Relaxed structures: amorphous Co82B10Fe8

A learned potential made each cell by melting and quenching, and DFT then relaxed it at 0 K.

A cell of the glass, with its volume free (10 B, 82 Co and 8 Fe atoms), relaxed in r2SCAN:
100
Lattice="10.1622 0 0 0 10.1622 0 0 0 10.1622" pbc="T T T"
Co 4.896 9.959 0.03
Co 9.622 5.336 0.092
Co 3.146 8.461 0.113
Co 6.869 8.528 0.106
Co 2.344 4.989 0.43
Co 2.362 0.713 0.576
Co 10.022 0.771 0.592
Co 9.19 3.032 0.63
Fe 7.265 1.292 0.756
Fe 3.412 2.958 0.829
Co 7.308 6.081 0.79
B 5.683 3.053 0.968
Co 5.041 5.179 1.05
Co 9.267 7.605 0.962
Co 5.086 7.575 1.203
B 0.618 4.238 1.332
Co 1.247 8.527 1.644
Co 4.758 1.312 1.718
Co 1.062 2.35 1.87
Fe 7.363 3.957 1.887
B 7.275 7.751 1.945
Co 8.44 9.645 1.909
Co 0.713 6.15 2.151
Co 3.169 6.653 2.159
Co 3.497 9.476 2.294
Co 6.056 9.586 2.252
Co 9.038 1.639 2.661
Co 2.209 4.166 2.681
Co 0.896 0.243 2.78
Co 4.821 3.643 2.832
Co 6.547 1.942 3.034
Co 8.306 6.183 2.956
Co 9.649 4.061 3.077
Co 3.047 1.86 3.216
Co 5.721 6.083 3.181
Co 9.621 8.312 3.402
B 3.804 5.212 3.505
Fe 1.944 7.862 3.849
B 2.049 5.702 3.919
Co 7.07 8.064 3.872
Co 4.696 8.246 3.894
Co 7.074 4.175 4.138
Co 7.505 0.162 4.185
Co 4.926 0.431 4.294
Co 0.967 2.215 4.397
Co 0.08 6.326 4.371
Co 2.433 10.003 4.406
B 4.548 2.633 4.513
Co 8.546 2.441 4.698
B 8.741 5.054 4.73
Co 9.821 0.195 4.822
Co 2.864 3.941 4.981
Co 3.608 6.538 5.005
Co 5.13 4.678 5.209
Co 6.252 2.236 5.44
Co 7.112 6.315 5.497
Co 0.191 4.105 5.612
Co 8.575 8.372 5.617
Co 3.345 1.579 5.748
Co 0.781 8.272 5.871
Co 6.104 8.987 5.931
Co 1.611 5.948 6.076
Co 3.659 9.025 6.111
Co 1.435 0.574 6.367
Co 7.696 0.593 6.443
Co 8.033 4.036 6.398
Co 9.32 6.215 6.482
Co 9.683 1.986 6.655
Co 5.133 6.918 6.678
Fe 1.766 3.126 7.043
Co 4.493 3.065 7.001
Co 5.014 0.645 7.177
Co 3.565 5.197 7.212
Co 6.093 4.817 7.351
Co 9.529 9.744 7.374
B 1.301 9.16 7.579
Co 6.861 2.474 7.69
Fe 2.545 7.47 7.656
Co 7.481 7.998 7.687
Co 1.109 5.234 8.25
Co 9.493 3.645 8.285
Co 9.993 7.487 8.306
Co 4.985 8.506 8.345
Co 3.024 9.848 8.34
Co 8.165 5.558 8.363
Co 6.791 0.017 8.527
Co 0.923 1.115 8.548
Fe 3.214 1.927 8.666
B 2.754 4.075 8.788
Co 8.648 1.528 8.882
Fe 6.044 6.424 9.038
Co 4.73 4.131 9.193
Co 5.409 1.903 9.433
Co 3.721 6.405 9.392
B 8.252 7.206 9.446
Co 8.808 9.378 9.53
Co 0.978 9.168 9.552
Co 1.166 3.06 9.716
Co 7.167 3.801 9.672
Co 1.352 6.924 10.031

A cell of the glass, with its volume free (10 B, 82 Co and 8 Fe atoms), relaxed in r2SCAN:
100
Lattice="10.1617 0 0 0 10.1617 0 0 0 10.1617" pbc="T T T"
Co 3.01 0.481 0.01
Co 1.568 8.303 0.087
Co 3.688 2.811 0.338
Co 9.199 1.748 0.505
Co 5.595 4.571 0.723
Co 5.218 1.048 0.754
Co 1.265 2.268 0.774
Fe 4.357 6.634 0.755
Fe 8.106 4.587 0.878
Co 5.57 8.748 0.974
Co 6.926 2.591 1.103
Co 9.311 6.81 1.101
Co 9.511 9.392 1.054
B 1.409 0.035 1.223
Co 7.434 0.237 1.379
Co 0.22 4.523 1.385
Co 2.047 6.398 1.444
B 7.665 8.238 1.369
Co 3.155 8.912 1.801
Co 2.434 3.911 2.186
Co 6.751 6.482 2.249
Co 2.946 1.413 2.284
Co 4.855 2.842 2.422
Co 0.943 8.508 2.514
Co 0.491 1.06 2.697
Co 8.681 2.711 2.677
Co 4.828 0.04 2.841
Co 4.245 5.244 2.759
Co 4.772 7.577 2.908
Co 8.789 7.787 3.15
Co 6.671 1.473 3.203
Fe 6.638 4.212 3.179
Co 8.695 5.276 3.184
Co 6.777 8.935 3.171
Co 0.685 6.132 3.354
Co 8.732 0.12 3.545
Co 0.474 3.626 3.565
B 3.391 3.08 3.761
Co 2.44 9.892 3.898
Fe 2.676 7.291 3.998
B 9.715 1.982 4.356
Co 1.893 1.992 4.531
Co 2.356 4.644 4.581
Co 4.408 1.502 4.666
Co 0.343 8.239 4.727
Co 4.798 3.973 4.79
Co 4.502 8.829 4.79
Co 4.758 6.24 4.881
Co 6.735 7.326 4.883
Fe 6.456 0.075 5.133
Co 0.431 0.325 5.147
Co 8.71 3.689 5.057
Co 6.628 2.638 5.189
B 0.237 4.888 5.161
Co 8.979 6.459 5.241
Co 8.413 8.85 5.481
Co 7.004 5.092 5.777
Co 1.358 6.424 5.804
Co 8.546 1.263 5.877
Co 2.119 8.983 5.962
Co 0.456 2.942 6.293
Co 3.04 2.929 6.399
Co 4.054 0.153 6.561
Fe 3.43 5.32 6.56
Co 3.745 7.61 6.715
Co 5.942 8.645 6.835
Co 1.751 0.925 7.039
Co 5.407 3.619 6.997
Co 6.099 1.328 7.127
Co 9.373 5.197 7.149
Co 5.557 6.088 7.248
Co 10.094 9.484 7.208
Co 7.874 3.063 7.32
Co 7.814 9.827 7.513
Co 1.476 4.699 7.648
Co 7.764 7.175 7.557
Co 1.195 7.51 7.737
Co 9.594 1.641 8.082
Co 3.869 1.795 8.268
Co 2.792 9.206 8.302
Co 7.2 4.847 8.612
Co 1.686 2.573 8.65
Co 3.925 4.369 8.686
Co 3.016 6.601 8.912
Co 5.167 7.745 8.857
Co 5.176 10.061 8.864
Fe 9.425 8.063 9.104
Co 5.757 2.839 9.179
Co 9.744 3.907 9.194
B 5.353 5.705 9.215
B 8.805 5.925 9.166
B 8.969 0.041 9.312
Co 7.298 1.179 9.254
Co 0.793 0.228 9.375
B 7.953 3.034 9.481
Co 0.625 6.103 9.51
Co 7.313 8.958 9.589
B 3.778 8.665 10.019
Co 2.099 4.493 10.085
Fe 7.032 6.71 10.092

A cell of the glass, with its volume free (10 B, 82 Co and 8 Fe atoms), relaxed in r2SCAN:
100
Lattice="10.1694 0 0 0 10.1694 0 0 0 10.1694" pbc="T T T"
Fe 10.164 6.542 0.035
Co 6.121 7.722 0.136
Co 10.02 8.877 0.15
Co 1.749 2.684 0.159
Co 3.893 9.489 0.313
Co 5.252 5.189 0.477
Co 10.031 4.312 0.567
Co 7.637 1.678 0.844
Co 2.162 7.937 0.884
Co 3.586 1.465 1.026
Co 6.085 10.004 1.133
Co 5.603 2.656 1.293
Co 7.664 4.026 1.302
Co 3.399 3.84 1.622
Co 8.06 8.086 1.583
Co 9.871 2.321 1.696
Co 3.615 6.097 1.817
B 1.327 3.836 1.868
Co 4.627 8.046 1.924
Co 8.894 0.094 1.981
Co 1.347 5.828 2
Co 9.062 5.883 2.055
Co 1.469 10.1 2.099
Co 6.617 6.238 2.189
Co 0.121 7.974 2.282
Co 1.951 2.198 2.775
Co 4.113 10.136 2.751
Fe 5.468 4.317 2.93
Co 6.39 1.067 3.098
Co 6.425 8.575 3.237
Co 8.077 2.635 3.275
B 7.996 4.714 3.263
Co 2.547 7.778 3.335
Co 4.242 2.357 3.36
Co 10.158 4.087 3.433
Co 0.018 1.245 3.761
Fe 2.558 4.584 3.791
Co 4.742 6.551 3.832
Co 8.253 7.057 3.846
Co 8.472 9.523 4.097
Co 0.503 6.496 4.15
Co 0.749 9.041 4.202
Co 2.533 0.499 4.446
B 4.718 0.824 4.614
Fe 6.691 5.438 4.704
Co 4.391 8.717 4.699
Co 6.154 2.56 5.109
B 9.414 8.067 5.132
Co 6.406 10.083 5.145
Co 1.362 2.709 5.16
Co 8.455 4.082 5.276
Co 8.256 1.44 5.426
Co 4.59 4.452 5.37
Co 2.88 6.466 5.359
Co 3.627 2.358 5.615
Co 6.483 7.609 5.55
Co 0.129 0.271 5.896
B 2.656 4.317 5.913
B 4.985 6.293 5.866
Fe 0.601 4.945 5.98
Co 2.442 8.856 6
Co 8.632 6.491 6.175
Co 0.7 7.543 6.375
Co 4.37 0.166 6.567
Co 8.244 9.134 6.584
Co 2.143 0.988 6.805
Fe 9.847 2.833 6.765
B 6.021 9.033 6.845
Co 6.499 5.293 7.01
Co 4.414 7.698 7.096
Co 7.468 2.989 7.184
Co 6.611 0.817 7.3
Co 5.106 2.795 7.37
Co 2.336 5.867 7.506
Co 2.581 3.333 7.657
B 0.248 6.142 7.753
Co 8.82 0.955 7.857
Co 8.698 4.978 8.01
Co 4.404 5.079 8.031
Co 6.911 7.543 8.033
Co 0.507 9.579 8.001
Co 9.251 7.678 8.227
Co 2.942 9.226 8.248
Co 0.876 1.826 8.433
Co 0.678 4.285 8.541
Co 3.54 1.273 8.71
Co 5.341 9.397 8.716
Co 1.522 7.556 8.78
B 5.936 6.046 8.947
Fe 6.541 3.827 9.212
Co 8.79 2.948 9.316
Co 5.847 1.463 9.405
Fe 3.947 7.117 9.453
Co 7.693 9.755 9.485
Co 4.09 3.329 9.607
B 8.174 7.861 9.801
Co 2.403 5.198 9.938
Co 1.767 0.155 9.961
Co 7.76 5.925 9.959
Co 9.725 0.923 10.054

A cell of the glass, with its volume free (10 B, 82 Co and 8 Fe atoms), relaxed in r2SCAN:
100
Lattice="10.1608 0 0 0 10.1608 0 0 0 10.1608" pbc="T T T"
Co 8.407 8.539 0.024
Co 6.752 2.577 0.226
Co 5.086 4.56 0.383
Co 2.731 5.014 0.433
Co 3.824 2.605 0.478
Co 4.667 6.84 0.647
Co 0.369 7.586 0.582
Co 8.819 4.109 0.702
Co 5.41 0.592 0.785
B 1.901 8.953 0.797
Co 2.191 0.925 1.033
B 9.169 6.275 1.086
Co 7.054 6.394 1.079
Co 7.807 0.28 1.283
Co 3.911 8.979 1.319
Co 10.006 1.775 1.403
Co 0.681 5.182 1.563
Co 10.132 9.631 1.831
B 5.477 2.54 1.89
Co 2.503 6.965 1.858
Co 6.206 8.493 2.073
Co 2.029 3.172 2.165
Co 6.511 4.407 2.292
Co 8.567 7.906 2.325
Co 7.708 2.451 2.47
Co 4.077 4.598 2.538
Co 3.822 1.403 2.57
Co 8.66 5.46 2.777
Co 2.06 9.367 2.79
Co 6.134 0.654 3.044
Co 9.887 3.456 2.954
Co 4.545 6.859 3.133
Co 0.479 7.043 3.053
Co 9.21 0.959 3.476
Co 1.927 5.223 3.603
Co 4.202 9.264 3.623
Fe 1.387 1.334 3.658
Co 6.816 6.517 3.745
Co 5.591 2.757 4.025
Co 7.773 9.353 3.957
B 5.88 8.294 4.076
Co 2.56 7.579 4.226
Co 0.091 9.032 4.17
Co 3.226 3.326 4.33
B 1.229 3.383 4.313
Co 7.746 4.046 4.396
Co 5.36 4.964 4.672
Co 8.876 7.039 4.688
Fe 3.87 1.141 4.846
Co 7.515 1.608 4.912
Fe 9.92 5.01 4.86
Co 2.102 9.637 5.247
Co 9.775 2.684 5.256
Co 5.759 9.993 5.251
Co 3.326 5.755 5.428
Co 1 6.816 5.732
Co 4.594 7.801 5.723
Co 7.017 7.989 5.723
Co 9.952 0.504 5.892
Co 1.716 4.254 6.12
Co 1.802 1.868 6.176
Co 6.556 3.587 6.32
B 8.705 3.978 6.413
Co 7.438 5.755 6.396
Co 9.506 8.403 6.402
Co 4.119 3.051 6.488
Co 7.71 10.026 6.553
Co 5.942 1.479 6.831
Co 2.564 8.015 6.95
Fe 3.685 0.134 6.967
Co 4.883 5.376 7.054
Co 8.398 2.017 7.211
Co 9.629 5.746 7.199
B 6.004 7.127 7.174
Co 1.315 9.806 7.5
Co 5.697 9.258 7.572
Co 0.264 3.415 7.782
Co 2.304 5.827 7.788
B 0.296 1.41 8.04
Co 7.787 7.946 8.015
Co 4.348 7.476 8.303
Co 0.367 7.646 8.34
Co 9.172 9.912 8.262
Co 8.068 4.125 8.379
Co 2.345 1.639 8.502
Co 5.684 3.622 8.475
Co 3.24 3.798 8.559
Fe 4.752 1.433 8.809
Co 6.262 6.092 8.917
Co 7.064 0.559 8.972
B 4.128 5.635 9.06
Fe 3.324 9.633 9.291
Co 0.595 5.296 9.368
Co 8.623 6.225 9.364
Co 8.971 1.959 9.514
Fe 2.446 7.335 9.644
Co 0.646 0.036 9.771
Co 5.976 8.648 9.846
Fe 1.15 3.028 10.054
B 7.032 4.603 10.063
